Relaxed crystal structures

Mg6Ga7O16 (I-43d), relaxed in r2SCAN:
{"group": "I-43d", "cell": {"a": 11.691}, "sites": [["Mg", "24d", 0.1107, 0, 0.25], ["Ga", "12a", 0.375, 0, 0.25], ["Ga", "16c", 0.2291, 0.2291, 0.2291], ["O", "16c", 0.067, 0.067, 0.067], ["O", "48e", 0.0292, 0.0832, 0.6608]]}

Ca6Ga7O16 (I-43d), relaxed in r2SCAN:
{"group": "I-43d", "cell": {"a": 12.287}, "sites": [["Ca", "24d", 0.1157, 0, 0.25], ["Ga", "12a", 0.375, 0, 0.25], ["Ga", "16c", 0.2336, 0.2336, 0.2336], ["O", "16c", 0.0678, 0.0678, 0.0678], ["O", "48e", 0.0317, 0.0643, 0.6536]]}

Sr6Al7O16 (I-43d), relaxed in r2SCAN:
{"group": "I-43d", "cell": {"a": 12.351}, "sites": [["Sr", "24d", 0.1068, 0, 0.25], ["Al", "12a", 0.375, 0, 0.25], ["Al", "16c", 0.2339, 0.2339, 0.2339], ["O", "16c", 0.0646, 0.0646, 0.0646], ["O", "48e", 0.0366, 0.0447, 0.6473]]}

Sr6Ga7O16 (I-43d), relaxed in r2SCAN:
{"group": "I-43d", "cell": {"a": 12.656}, "sites": [["Sr", "24d", 0.1111, 0, 0.25], ["Ga", "12a", 0.375, 0, 0.25], ["Ga", "16c", 0.2344, 0.2344, 0.2344], ["O", "16c", 0.0663, 0.0663, 0.0663], ["O", "48e", 0.0335, 0.0542, 0.6505]]}

Sr12Ga14O33 (I-4), relaxed in r2SCAN:
{"group": "I-4", "cell": {"a": 12.652, "c": 12.536}, "sites": [["Sr", "4e", 0, 0, 0.1812], ["Sr", "4f", 0, 0.5, 0.5166], ["Sr", "8g", 0.1086, 0.7543, 0.3785], ["Sr", "8g", 0.2443, 0.8638, 0.1224], ["Ga", "2b", 0, 0, 0.5], ["Ga", "2c", 0, 0.5, 0.25], ["Ga", "8g", 0.3734, 0.7506, 0.3746], ["Ga", "8g", 0.2327, 0.9863, 0.3578], ["Ga", "8g", 0.7682, 0.4829, 0.3905], ["O", "2a", 0, 0, 0], ["O", "8g", 0.068, 0.8067, 0.1941], ["O", "8g", 0.9311, 0.3189, 0.5643], ["O", "8g", 0.0343, 0.8057, 0.7773], ["O", "8g", 0.9635, 0.3061, 0.9754], ["O", "8g", 0.6475, 0.786, 0.1816], ["O", "8g", 0.346, 0.2772, 0.5752], ["O", "8g", 0.0568, 0.4034, 0.1571], ["O", "8g", 0.9444, 0.8928, 0.5806]]}

Ba6In7O16 (I-43d), relaxed in r2SCAN:
{"group": "I-43d", "cell": {"a": 13.826}, "sites": [["Ba", "24d", 0.1119, 0, 0.25], ["In", "12a", 0.375, 0, 0.25], ["In", "16c", 0.2348, 0.2348, 0.2348], ["O", "16c", 0.0687, 0.0687, 0.0687], ["O", "48e", 0.0285, 0.0587, 0.6536]]}

Ba6Ga7O16 (I-43d), relaxed in r2SCAN:
{"group": "I-43d", "cell": {"a": 13.037}, "sites": [["Ba", "24d", 0.1035, 0, 0.25], ["Ga", "12a", 0.375, 0, 0.25], ["Ga", "16c", 0.2343, 0.2343, 0.2343], ["O", "16c", 0.0638, 0.0638, 0.0638], ["O", "48e", 0.0347, 0.0438, 0.6484]]}
